Relaxed structures from a DFT study of Re on Mo's site in free-standing monolayer MoS2 (2H) under 2% biaxial tension

They can include metastable forms and reference structures, such as a clean host or a free molecule. Learned potentials proposed many of the starting structures, and made any amorphous part.

A slab (Mo35ReS72, charge +2, net moment 1 μB), relaxed in r2SCAN+rVV10:
108
Lattice="19.4144 0 0 -9.7072 16.8134 0 0 0 19" pbc="T T F"
S 0 1.841 7.974
S 3.238 1.869 7.961
S 6.471 1.869 7.963
S 9.707 1.869 7.964
S 12.943 1.869 7.963
S 16.176 1.868 7.961
S -1.617 4.659 7.965
S 1.616 4.659 7.965
S 4.854 4.669 7.963
S 8.089 4.67 7.964
S 11.324 4.669 7.964
S 14.559 4.668 7.963
S -3.238 7.466 7.965
S 0 7.465 7.966
S 3.237 7.467 7.966
S 6.472 7.471 7.964
S 9.706 7.471 7.963
S 12.941 7.471 7.964
S -4.859 10.275 7.965
S -1.62 10.272 7.966
S 1.62 10.273 7.966
S 4.859 10.275 7.966
S 8.09 10.274 7.963
S 11.323 10.273 7.963
S -6.48 13.082 7.964
S -3.242 13.079 7.965
S 0 13.079 7.966
S 3.242 13.08 7.966
S 6.48 13.083 7.965
S 9.707 13.074 7.96
S -8.113 15.892 7.974
S -4.863 15.882 7.963
S -1.622 15.883 7.965
S 1.621 15.883 7.966
S 4.863 15.883 7.965
S 8.111 15.892 7.976
Re -0.001 0 9.501
Mo 3.227 0.005 9.499
Mo 6.465 0.003 9.499
Mo 9.707 0.003 9.499
Mo 12.949 0.003 9.5
Mo 16.187 0.005 9.501
Mo 1.618 2.791 9.5
Mo 4.855 2.803 9.499
Mo 8.089 2.802 9.499
Mo 11.325 2.802 9.499
Mo 14.559 2.802 9.5
Mo 17.797 2.79 9.5
Mo 0 5.594 9.5
Mo 3.236 5.596 9.5
Mo 6.472 5.603 9.499
Mo 9.707 5.603 9.498
Mo 12.941 5.603 9.499
Mo 16.178 5.596 9.499
Mo -1.62 8.401 9.499
Mo 1.619 8.401 9.499
Mo 4.856 8.404 9.499
Mo 8.09 8.405 9.499
Mo 11.323 8.405 9.498
Mo 14.557 8.404 9.498
Mo -3.241 11.209 9.498
Mo 0 11.208 9.498
Mo 3.24 11.21 9.499
Mo 6.478 11.212 9.499
Mo 9.706 11.207 9.499
Mo 12.935 11.211 9.499
Mo -4.862 14.015 9.499
Mo -1.621 14.014 9.498
Mo 1.621 14.014 9.499
Mo 4.862 14.016 9.5
Mo 8.099 14.016 9.501
Mo 11.316 14.015 9.5
S 0 1.842 11.027
S 3.239 1.869 11.039
S 6.471 1.869 11.035
S 9.707 1.869 11.034
S 12.943 1.869 11.035
S 16.175 1.869 11.04
S -1.617 4.66 11.035
S 1.616 4.66 11.035
S 4.855 4.669 11.035
S 8.09 4.67 11.033
S 11.324 4.67 11.033
S 14.559 4.669 11.035
S -3.238 7.467 11.032
S 0 7.466 11.033
S 3.237 7.467 11.033
S 6.473 7.471 11.034
S 9.707 7.471 11.033
S 12.941 7.471 11.033
S -4.859 10.275 11.032
S -1.621 10.273 11.031
S 1.62 10.273 11.031
S 4.858 10.275 11.033
S 8.091 10.273 11.035
S 11.323 10.273 11.035
S -6.48 13.082 11.034
S -3.241 13.079 11.032
S 0 13.079 11.031
S 3.241 13.079 11.033
S 6.479 13.082 11.035
S 9.707 13.072 11.04
S -8.111 15.891 11.026
S -4.863 15.882 11.035
S -1.621 15.882 11.032
S 1.621 15.882 11.032
S 4.862 15.882 11.036
S 8.112 15.892 11.027

A slab (Mo35ReS72, charge +1), relaxed in r2SCAN+rVV10:
108
Lattice="19.4144 0 0 -9.7072 16.8134 0 0 0 19" pbc="T T F"
S 0 1.843 7.974
S 3.24 1.87 7.96
S 6.473 1.87 7.961
S 9.708 1.869 7.961
S 12.942 1.87 7.962
S 16.175 1.87 7.961
S -1.617 4.662 7.964
S 1.617 4.662 7.963
S 4.856 4.67 7.961
S 8.09 4.67 7.961
S 11.325 4.67 7.961
S 14.559 4.67 7.962
S -3.237 7.468 7.963
S 0 7.468 7.963
S 3.237 7.468 7.963
S 6.473 7.471 7.961
S 9.707 7.471 7.961
S 12.941 7.471 7.961
S -4.857 10.275 7.962
S -1.619 10.273 7.963
S 1.62 10.274 7.963
S 4.858 10.275 7.963
S 8.09 10.273 7.961
S 11.324 10.272 7.961
S -6.478 13.081 7.963
S -3.239 13.079 7.963
S 0 13.079 7.963
S 3.24 13.079 7.964
S 6.478 13.082 7.964
S 9.707 13.073 7.96
S -8.112 15.892 7.975
S -4.861 15.882 7.963
S -1.62 15.882 7.963
S 1.621 15.882 7.963
S 4.861 15.882 7.964
S 8.11 15.892 7.976
Re 0 0 9.5
Mo 3.229 0.004 9.499
Mo 6.467 0.003 9.499
Mo 9.707 0.003 9.499
Mo 12.948 0.003 9.5
Mo 16.187 0.005 9.501
Mo 1.619 2.793 9.5
Mo 4.856 2.803 9.499
Mo 8.09 2.803 9.499
Mo 11.325 2.803 9.499
Mo 14.559 2.803 9.5
Mo 17.797 2.792 9.5
Mo 0 5.597 9.499
Mo 3.237 5.598 9.499
Mo 6.473 5.604 9.498
Mo 9.707 5.604 9.498
Mo 12.942 5.604 9.499
Mo 16.178 5.598 9.499
Mo -1.619 8.403 9.498
Mo 1.619 8.403 9.499
Mo 4.856 8.405 9.499
Mo 8.09 8.405 9.499
Mo 11.324 8.405 9.498
Mo 14.558 8.405 9.498
Mo -3.239 11.209 9.498
Mo 0 11.208 9.498
Mo 3.24 11.21 9.499
Mo 6.477 11.211 9.499
Mo 9.707 11.207 9.499
Mo 12.937 11.21 9.499
Mo -4.86 14.014 9.499
Mo -1.62 14.013 9.498
Mo 1.621 14.013 9.499
Mo 4.86 14.015 9.5
Mo 8.098 14.015 9.501
Mo 11.317 14.015 9.499
S 0 1.843 11.026
S 3.241 1.87 11.039
S 6.473 1.87 11.036
S 9.707 1.869 11.036
S 12.941 1.87 11.037
S 16.175 1.871 11.04
S -1.617 4.663 11.035
S 1.617 4.663 11.036
S 4.856 4.67 11.037
S 8.091 4.671 11.036
S 11.324 4.671 11.036
S 14.558 4.671 11.037
S -3.237 7.469 11.034
S 0 7.468 11.034
S 3.237 7.469 11.034
S 6.473 7.471 11.036
S 9.707 7.471 11.036
S 12.941 7.472 11.035
S -4.857 10.274 11.034
S -1.619 10.274 11.034
S 1.619 10.274 11.034
S 4.857 10.275 11.035
S 8.09 10.272 11.036
S 11.324 10.272 11.036
S -6.478 13.08 11.035
S -3.239 13.078 11.034
S 0 13.078 11.034
S 3.239 13.079 11.035
S 6.478 13.081 11.036
S 9.708 13.071 11.04
S -8.11 15.891 11.025
S -4.86 15.882 11.035
S -1.62 15.882 11.034
S 1.62 15.882 11.035
S 4.861 15.882 11.037
S 8.112 15.891 11.027

A slab (Mo35ReS72, net moment 1 μB), relaxed in r2SCAN+rVV10:
108
Lattice="19.4144 0 0 -9.7072 16.8134 0 0 0 19" pbc="T T F"
S 0 1.847 7.984
S 3.243 1.871 7.96
S 6.476 1.868 7.964
S 9.708 1.869 7.964
S 12.94 1.868 7.967
S 16.172 1.871 7.964
S -1.618 4.667 7.965
S 1.619 4.667 7.965
S 4.856 4.673 7.964
S 8.091 4.67 7.963
S 11.325 4.67 7.964
S 14.559 4.673 7.966
S -3.236 7.472 7.964
S 0 7.472 7.966
S 3.236 7.472 7.964
S 6.473 7.472 7.964
S 9.707 7.472 7.963
S 12.942 7.471 7.964
S -4.854 10.274 7.964
S -1.618 10.274 7.964
S 1.619 10.274 7.965
S 4.854 10.275 7.965
S 8.088 10.272 7.965
S 11.327 10.271 7.965
S -6.474 13.077 7.965
S -3.236 13.077 7.965
S 0 13.078 7.965
S 3.237 13.078 7.967
S 6.475 13.078 7.967
S 9.708 13.069 7.962
S -8.108 15.888 7.984
S -4.855 15.881 7.964
S -1.618 15.879 7.964
S 1.619 15.88 7.965
S 4.856 15.881 7.967
S 8.106 15.889 7.987
Re 0.001 -0.001 9.501
Mo 3.242 0.01 9.499
Mo 6.472 -0.001 9.499
Mo 9.707 0.001 9.5
Mo 12.942 -0.001 9.501
Mo 16.173 0.01 9.502
Mo 1.63 2.802 9.499
Mo 4.858 2.804 9.498
Mo 8.091 2.804 9.499
Mo 11.324 2.804 9.5
Mo 14.558 2.804 9.501
Mo 17.786 2.802 9.5
Mo -3.235 5.605 9.499
Mo 0 5.601 9.499
Mo 3.236 5.605 9.499
Mo 6.474 5.604 9.499
Mo 9.707 5.604 9.499
Mo 12.941 5.604 9.499
Mo -4.854 8.406 9.499
Mo -1.619 8.406 9.499
Mo 1.619 8.406 9.499
Mo 4.855 8.406 9.499
Mo 8.091 8.405 9.499
Mo 11.324 8.404 9.499
Mo -6.47 11.208 9.499
Mo -3.236 11.207 9.499
Mo 0 11.209 9.499
Mo 3.237 11.208 9.5
Mo 6.471 11.208 9.5
Mo 9.707 11.204 9.5
Mo -4.856 14.013 9.499
Mo -1.617 14.012 9.499
Mo 1.617 14.012 9.5
Mo 4.857 14.013 9.502
Mo 8.096 14.001 9.502
Mo 11.32 14 9.5
S 0.001 1.848 11.016
S 3.244 1.872 11.037
S 6.475 1.868 11.033
S 9.707 1.87 11.034
S 12.939 1.868 11.035
S 16.173 1.873 11.039
S -1.618 4.668 11.034
S 1.619 4.667 11.034
S 4.856 4.673 11.033
S 8.09 4.671 11.034
S 11.325 4.671 11.035
S 14.559 4.674 11.034
S -3.236 7.473 11.034
S 0 7.472 11.033
S 3.236 7.472 11.034
S 6.473 7.471 11.034
S 9.707 7.472 11.035
S 12.942 7.472 11.034
S -4.853 10.274 11.034
S -1.618 10.274 11.034
S 1.619 10.274 11.034
S 4.854 10.274 11.035
S 8.088 10.271 11.034
S 11.328 10.271 11.034
S -6.473 13.077 11.034
S -3.236 13.077 11.032
S 0 13.077 11.034
S 3.236 13.077 11.034
S 6.475 13.077 11.036
S 9.709 13.068 11.04
S -8.105 15.889 11.016
S -4.856 15.881 11.034
S -1.618 15.879 11.034
S 1.617 15.879 11.035
S 4.855 15.881 11.037
S 8.108 15.889 11.017

A slab (Mo35ReS72, charge +1), relaxed in HSE06:
108
Lattice="19.28 0 0 -9.64 16.697 0 0 0 19" pbc="T T F"
S 0 1.835 7.981
S 3.217 1.857 7.969
S 6.428 1.857 7.971
S 9.64 1.857 7.97
S 12.852 1.857 7.97
S 16.063 1.858 7.969
S -1.607 4.632 7.972
S 1.606 4.632 7.973
S 4.822 4.638 7.971
S 8.034 4.638 7.971
S 11.246 4.639 7.971
S 14.458 4.638 7.971
S -3.214 7.418 7.972
S 0 7.417 7.972
S 3.214 7.417 7.973
S 6.428 7.42 7.971
S 9.64 7.42 7.971
S 12.852 7.42 7.971
S -4.823 10.204 7.972
S -1.608 10.203 7.972
S 1.608 10.203 7.972
S 4.823 10.204 7.972
S 8.034 10.201 7.97
S 11.246 10.201 7.97
S -6.432 12.989 7.972
S -3.216 12.988 7.972
S 0 12.988 7.972
S 3.217 12.988 7.971
S 6.432 12.99 7.971
S 9.64 12.982 7.968
S -8.051 15.78 7.981
S -4.825 15.772 7.972
S -1.609 15.772 7.972
S 1.609 15.772 7.971
S 4.826 15.773 7.971
S 8.051 15.78 7.981
Re 0 0 9.5
Mo 3.207 0.004 9.5
Mo 6.423 0.003 9.5
Mo 9.64 0.002 9.499
Mo 12.858 0.003 9.499
Mo 16.074 0.004 9.5
Mo 1.607 2.775 9.501
Mo 4.822 2.784 9.5
Mo 8.034 2.784 9.5
Mo 11.246 2.784 9.5
Mo 14.459 2.784 9.5
Mo 17.674 2.775 9.501
Mo 0 5.559 9.501
Mo 3.214 5.56 9.501
Mo 6.428 5.565 9.5
Mo 9.64 5.566 9.5
Mo 12.852 5.565 9.5
Mo 16.066 5.56 9.5
Mo -1.607 8.345 9.5
Mo 1.607 8.346 9.5
Mo 4.822 8.347 9.5
Mo 8.034 8.348 9.5
Mo 11.246 8.347 9.5
Mo 14.458 8.347 9.5
Mo -3.216 11.132 9.5
Mo 0 11.131 9.499
Mo 3.216 11.132 9.5
Mo 6.432 11.134 9.499
Mo 9.64 11.13 9.5
Mo 12.848 11.133 9.5
Mo -4.825 13.917 9.5
Mo -1.609 13.916 9.499
Mo 1.609 13.916 9.499
Mo 4.826 13.918 9.499
Mo 8.041 13.918 9.5
Mo 11.239 13.918 9.5
S 0 1.834 11.02
S 3.218 1.857 11.032
S 6.428 1.857 11.029
S 9.64 1.856 11.029
S 12.852 1.857 11.029
S 16.062 1.857 11.032
S -1.607 4.632 11.029
S 1.606 4.632 11.029
S 4.822 4.638 11.03
S 8.034 4.638 11.029
S 11.246 4.638 11.029
S 14.458 4.638 11.03
S -3.215 7.418 11.028
S 0 7.418 11.028
S 3.215 7.418 11.028
S 6.428 7.42 11.029
S 9.64 7.42 11.029
S 12.852 7.42 11.029
S -4.823 10.204 11.028
S -1.608 10.203 11.027
S 1.608 10.203 11.027
S 4.823 10.204 11.027
S 8.034 10.202 11.029
S 11.245 10.201 11.029
S -6.432 12.989 11.028
S -3.216 12.988 11.028
S 0.001 12.988 11.027
S 3.217 12.989 11.027
S 6.432 12.99 11.027
S 9.64 12.982 11.032
S -8.051 15.779 11.019
S -4.825 15.772 11.028
S -1.608 15.772 11.027
S 1.609 15.772 11.027
S 4.826 15.772 11.028
S 8.051 15.779 11.019

A slab (Mo35ReS72, net moment 1 μB), relaxed in HSE06:
108
Lattice="19.28 0 0 -9.64 16.697 0 0 0 19" pbc="T T F"
S 0.001 1.84 7.993
S 3.222 1.859 7.97
S 6.431 1.855 7.974
S 9.64 1.857 7.973
S 12.849 1.855 7.973
S 16.06 1.86 7.969
S -1.608 4.638 7.973
S 1.609 4.638 7.974
S 4.822 4.642 7.974
S 8.034 4.638 7.973
S 11.246 4.638 7.972
S 14.458 4.642 7.974
S -3.213 7.422 7.972
S 0 7.421 7.975
S 3.213 7.421 7.973
S 6.428 7.42 7.973
S 9.64 7.42 7.972
S 12.852 7.42 7.973
S -4.819 10.203 7.972
S -1.607 10.203 7.972
S 1.607 10.203 7.972
S 4.819 10.203 7.972
S 8.031 10.2 7.974
S 11.249 10.2 7.974
S -6.427 12.985 7.974
S -3.213 12.986 7.974
S 0 12.987 7.972
S 3.213 12.986 7.974
S 6.428 12.985 7.973
S 9.641 12.977 7.969
S -8.045 15.776 7.993
S -4.819 15.771 7.973
S -1.606 15.769 7.972
S 1.606 15.769 7.972
S 4.819 15.771 7.973
S 8.047 15.777 7.993
Re 0.002 0 9.5
Mo 3.224 0.01 9.5
Mo 9.64 0 9.499
Mo 16.057 0.01 9.499
Mo 1.622 2.786 9.5
Mo 4.824 2.785 9.5
Mo 8.035 2.784 9.5
Mo 11.245 2.785 9.499
Mo 14.457 2.785 9.499
Mo 17.66 2.786 9.5
Mo -3.213 5.569 9.5
Mo 0 5.563 9.5
Mo 3.213 5.568 9.5
Mo 6.429 5.566 9.5
Mo 9.64 5.566 9.5
Mo 12.851 5.566 9.5
Mo -4.82 8.348 9.5
Mo -1.608 8.349 9.5
Mo 1.608 8.349 9.5
Mo 4.82 8.348 9.5
Mo 8.034 8.346 9.5
Mo 11.246 8.346 9.5
Mo -6.424 11.13 9.5
Mo -3.213 11.13 9.499
Mo 0 11.131 9.499
Mo 3.214 11.13 9.499
Mo 6.424 11.13 9.5
Mo 9.64 11.127 9.5
Mo -4.822 13.915 9.5
Mo -1.605 13.915 9.5
Mo 1.605 13.915 9.499
Mo 4.822 13.915 9.499
Mo 8.038 13.9 9.5
Mo 11.243 13.9 9.5
Mo -3.211 16.695 9.5
Mo 3.211 16.695 9.499
S 0.001 1.84 11.007
S 3.222 1.859 11.031
S 6.431 1.855 11.026
S 9.64 1.856 11.026
S 12.849 1.855 11.025
S 16.059 1.859 11.029
S -1.609 4.638 11.026
S 1.608 4.638 11.027
S 4.822 4.642 11.026
S 8.034 4.638 11.028
S 11.246 4.638 11.027
S 14.458 4.642 11.025
S -3.213 7.422 11.027
S 0 7.421 11.025
S 3.213 7.422 11.027
S 6.428 7.42 11.027
S 9.64 7.42 11.027
S 12.852 7.42 11.026
S -4.819 10.203 11.027
S -1.607 10.203 11.026
S 1.607 10.204 11.026
S 4.819 10.203 11.027
S 8.031 10.2 11.026
S 11.249 10.2 11.026
S -6.427 12.984 11.027
S -3.212 12.986 11.025
S 0 12.987 11.026
S 3.213 12.987 11.024
S 6.428 12.985 11.026
S 9.64 12.977 11.03
S -8.046 15.776 11.007
S -4.819 15.771 11.027
S -1.606 15.768 11.027
S 1.606 15.769 11.026
S 4.819 15.771 11.026
S 8.047 15.777 11.006

A slab (Mo35ReS72, charge -1, net moment 2 μB), relaxed in r2SCAN+rVV10:
108
Lattice="19.4144 0 0 -9.7072 16.8134 0 0 0 19" pbc="T T F"
S 0 1.846 7.986
S 3.243 1.871 7.965
S 6.475 1.867 7.967
S 9.707 1.867 7.967
S 12.938 1.867 7.968
S 16.169 1.871 7.967
S -1.619 4.669 7.968
S 1.617 4.669 7.967
S 4.855 4.672 7.967
S 8.09 4.669 7.967
S 11.323 4.669 7.967
S 14.557 4.671 7.968
S -3.237 7.472 7.967
S -0.001 7.472 7.968
S 3.235 7.472 7.967
S 6.471 7.471 7.967
S 9.706 7.47 7.966
S 12.942 7.471 7.967
S -4.854 10.272 7.967
S -1.619 10.274 7.967
S 1.616 10.274 7.967
S 4.852 10.272 7.967
S 8.087 10.27 7.968
S 11.325 10.27 7.968
S -6.473 13.076 7.969
S -3.236 13.075 7.968
S -0.001 13.075 7.967
S 3.234 13.076 7.969
S 6.47 13.076 7.969
S 9.706 13.066 7.966
S -8.109 15.887 7.987
S -4.855 15.877 7.968
S -1.618 15.878 7.967
S 1.615 15.878 7.968
S 4.852 15.877 7.969
S 8.104 15.887 7.988
Mo 3.242 0.007 9.499
Mo 6.472 -0.001 9.5
Mo 9.706 -0.001 9.5
Mo 12.94 -0.002 9.501
Mo 16.169 0.006 9.501
Mo 1.629 2.803 9.499
Mo 4.859 2.804 9.499
Mo 8.09 2.802 9.5
Mo 11.322 2.802 9.5
Mo 14.554 2.804 9.5
Mo 17.785 2.803 9.5
Mo -0.001 5.603 9.499
Mo 3.236 5.605 9.499
Mo 6.473 5.604 9.499
Mo 9.706 5.603 9.5
Mo 12.94 5.604 9.5
Mo 16.176 5.604 9.499
Mo -1.62 8.406 9.499
Mo 1.617 8.406 9.499
Mo 4.853 8.405 9.499
Mo 8.089 8.403 9.5
Mo 11.324 8.403 9.499
Mo 14.559 8.405 9.499
Mo -3.236 11.206 9.5
Mo -0.001 11.207 9.5
Mo 3.234 11.207 9.5
Mo 6.469 11.206 9.5
Mo 9.706 11.201 9.5
Mo 12.943 11.205 9.5
Mo -4.855 14.01 9.5
Mo -1.618 14.01 9.5
Mo 1.616 14.01 9.5
Mo 4.852 14.01 9.5
Mo 8.092 13.998 9.5
Mo 11.32 13.998 9.5
Re 9.706 16.811 9.5
S 0 1.846 11.012
S 3.243 1.871 11.033
S 6.474 1.867 11.032
S 9.706 1.867 11.033
S 12.938 1.867 11.033
S 16.17 1.871 11.034
S -1.619 4.669 11.031
S 1.617 4.669 11.031
S 4.855 4.672 11.031
S 8.09 4.67 11.032
S 11.323 4.67 11.033
S 14.557 4.672 11.032
S -3.237 7.472 11.032
S -0.001 7.471 11.031
S 3.235 7.472 11.032
S 6.471 7.471 11.032
S 9.706 7.47 11.032
S 12.942 7.471 11.032
S -4.854 10.272 11.032
S -1.619 10.273 11.032
S 1.616 10.273 11.032
S 4.852 10.272 11.032
S 8.087 10.27 11.032
S 11.326 10.269 11.032
S -6.473 13.075 11.031
S -3.236 13.075 11.031
S -0.001 13.075 11.032
S 3.234 13.075 11.032
S 6.47 13.075 11.032
S 9.706 13.066 11.035
S -8.108 15.888 11.012
S -4.856 15.878 11.031
S -1.618 15.878 11.032
S 1.615 15.878 11.033
S 4.852 15.878 11.033
S 8.106 15.887 11.013

A slab (Mo35ReS72, charge -2, net moment 1 μB), relaxed in r2SCAN+rVV10:
108
Lattice="19.4144 0 0 -9.7072 16.8134 0 0 0 19" pbc="T T F"
S -0.002 1.85 7.995
S 3.242 1.872 7.967
S 6.474 1.866 7.971
S 9.705 1.867 7.97
S 12.936 1.866 7.971
S 16.167 1.871 7.967
S -1.622 4.67 7.97
S 1.616 4.672 7.97
S 4.853 4.673 7.971
S 8.088 4.669 7.969
S 11.322 4.669 7.969
S 14.556 4.673 7.971
S -3.238 7.473 7.969
S -0.003 7.473 7.971
S 3.233 7.473 7.968
S 6.47 7.47 7.97
S 9.705 7.47 7.969
S 12.94 7.47 7.97
S -4.854 10.272 7.969
S -1.62 10.273 7.969
S 1.615 10.273 7.969
S 4.849 10.272 7.969
S 8.084 10.269 7.971
S 11.326 10.269 7.971
S -6.473 13.073 7.97
S -3.236 13.074 7.971
S -0.002 13.075 7.969
S 3.231 13.074 7.971
S 6.467 13.073 7.97
S 9.704 13.065 7.967
S -8.106 15.886 7.995
S -4.853 15.877 7.97
S -1.618 15.876 7.968
S 1.614 15.876 7.969
S 4.848 15.877 7.97
S 8.101 15.885 7.996
Mo 3.25 0.011 9.5
Mo 16.16 0.01 9.5
Mo 1.635 2.809 9.5
Mo 4.857 2.804 9.5
Mo 8.089 2.802 9.5
Mo 11.321 2.802 9.5
Mo 14.552 2.804 9.5
Mo 17.775 2.807 9.5
Mo -3.238 5.608 9.5
Mo -0.003 5.603 9.5
Mo 3.233 5.608 9.5
Mo 6.471 5.603 9.5
Mo 9.705 5.603 9.5
Mo 12.938 5.603 9.5
Mo -1.621 8.407 9.5
Mo 1.616 8.407 9.5
Mo 4.85 8.405 9.5
Mo 8.088 8.403 9.5
Mo 11.322 8.403 9.5
Mo 14.559 8.405 9.5
Mo -6.469 11.205 9.5
Mo -3.237 11.205 9.5
Mo -0.003 11.207 9.5
Mo 3.231 11.205 9.5
Mo 6.464 11.204 9.5
Mo 9.705 11.2 9.5
Mo -4.855 14.009 9.5
Mo -1.618 14.009 9.5
Mo 1.613 14.009 9.5
Mo 4.85 14.009 9.5
Mo 8.089 13.989 9.5
Mo 11.319 13.989 9.5
Mo -3.233 16.809 9.5
Mo -0.002 16.811 9.5
Mo 3.228 16.809 9.5
Re 9.705 16.811 9.5
S -0.002 1.85 11.005
S 3.242 1.872 11.033
S 6.474 1.866 11.029
S 9.705 1.867 11.03
S 12.935 1.866 11.029
S 16.167 1.871 11.033
S -1.622 4.671 11.03
S 1.616 4.672 11.03
S 4.853 4.673 11.029
S 8.088 4.669 11.031
S 11.322 4.669 11.031
S 14.556 4.673 11.029
S -3.238 7.473 11.031
S -0.003 7.473 11.028
S 3.233 7.473 11.031
S 6.47 7.47 11.03
S 9.705 7.47 11.031
S 12.94 7.47 11.03
S -4.854 10.272 11.031
S -1.62 10.273 11.031
S 1.615 10.273 11.031
S 4.849 10.272 11.031
S 8.084 10.269 11.029
S 11.326 10.269 11.029
S -6.473 13.073 11.03
S -3.236 13.074 11.028
S -0.003 13.074 11.031
S 3.231 13.074 11.029
S 6.467 13.072 11.03
S 9.704 13.065 11.033
S -8.105 15.886 11.005
S -4.853 15.877 11.03
S -1.619 15.876 11.031
S 1.613 15.876 11.031
S 4.848 15.877 11.03
S 8.101 15.885 11.005

A slab (Mo35ReS72, charge -2, net moment 3 μB), relaxed in r2SCAN+rVV10:
108
Lattice="19.4144 0 0 -9.7072 16.8134 0 0 0 19" pbc="T T F"
S 8.036 15.848 7.94
S 0.026 1.81 8.007
S 3.263 1.883 7.967
S 6.486 1.871 7.967
S 9.712 1.868 7.968
S 12.943 1.866 7.968
S 16.181 1.861 7.97
S -1.605 4.651 7.969
S 1.627 4.679 7.959
S 4.864 4.68 7.967
S 8.096 4.674 7.969
S 11.33 4.67 7.969
S 14.567 4.666 7.97
S -3.234 7.465 7.97
S -0.001 7.466 7.97
S 3.236 7.475 7.967
S 6.474 7.475 7.968
S 9.71 7.476 7.969
S 12.945 7.473 7.97
S -4.859 10.279 7.969
S -1.623 10.271 7.969
S 1.611 10.269 7.968
S 4.848 10.27 7.968
S 8.088 10.275 7.968
S 11.325 10.281 7.97
S -6.481 13.097 7.969
S -3.241 13.078 7.969
S -0.007 13.073 7.968
S 3.223 13.069 7.967
S 6.456 13.065 7.969
S 9.703 13.081 7.969
S -8.126 15.93 8.007
S -4.84 15.882 7.958
S -1.615 15.877 7.967
S 1.612 15.875 7.968
S 4.837 15.871 7.969
Mo 3.289 0.028 9.5
Mo 6.481 0 9.5
Mo 9.706 -0.001 9.5
Mo 1.669 2.832 9.5
Mo 4.876 2.814 9.5
Mo 8.099 2.804 9.5
Mo 11.328 2.801 9.5
Mo 14.562 2.796 9.5
Mo 17.801 2.786 9.5
Mo -3.225 5.594 9.5
Mo 0.009 5.595 9.5
Mo 3.241 5.611 9.5
Mo 6.479 5.611 9.5
Mo 9.713 5.607 9.5
Mo 12.947 5.602 9.5
Mo -4.852 8.407 9.5
Mo -1.619 8.401 9.5
Mo 1.616 8.403 9.5
Mo 4.853 8.405 9.5
Mo 8.09 8.409 9.5
Mo 11.326 8.41 9.5
Mo -6.475 11.223 9.5
Mo -3.24 11.21 9.5
Mo -0.005 11.205 9.5
Mo 3.227 11.202 9.5
Mo 6.466 11.203 9.5
Mo 9.703 11.212 9.5
Mo -4.856 14.022 9.5
Mo -1.621 14.01 9.5
Mo 1.608 14.006 9.5
Mo 4.837 14.001 9.5
Mo 8.069 14.006 9.5
Mo 11.314 14.022 9.5
Re 9.578 16.738 9.5
Mo 3.228 16.81 9.5
Mo 6.458 16.797 9.5
S 0.026 1.81 10.994
S 3.263 1.883 11.033
S 6.486 1.871 11.033
S 9.712 1.868 11.032
S 12.943 1.865 11.032
S 16.181 1.861 11.031
S -1.605 4.651 11.031
S 1.627 4.679 11.042
S 4.864 4.68 11.033
S 8.096 4.674 11.031
S 11.33 4.67 11.031
S 14.567 4.666 11.03
S -3.234 7.465 11.03
S -0.001 7.466 11.031
S 3.236 7.475 11.033
S 6.474 7.476 11.032
S 9.71 7.476 11.031
S 12.945 7.473 11.03
S -4.859 10.279 11.03
S -1.623 10.271 11.03
S 1.611 10.27 11.032
S 4.848 10.271 11.031
S 8.088 10.275 11.032
S 11.325 10.281 11.029
S -6.481 13.097 11.031
S -3.241 13.078 11.03
S -0.007 13.073 11.032
S 3.223 13.069 11.032
S 6.456 13.065 11.03
S 9.703 13.081 11.03
S -8.126 15.93 10.993
S -4.84 15.882 11.042
S -1.614 15.877 11.033
S 1.612 15.875 11.031
S 4.837 15.871 11.031
S 8.036 15.848 11.06
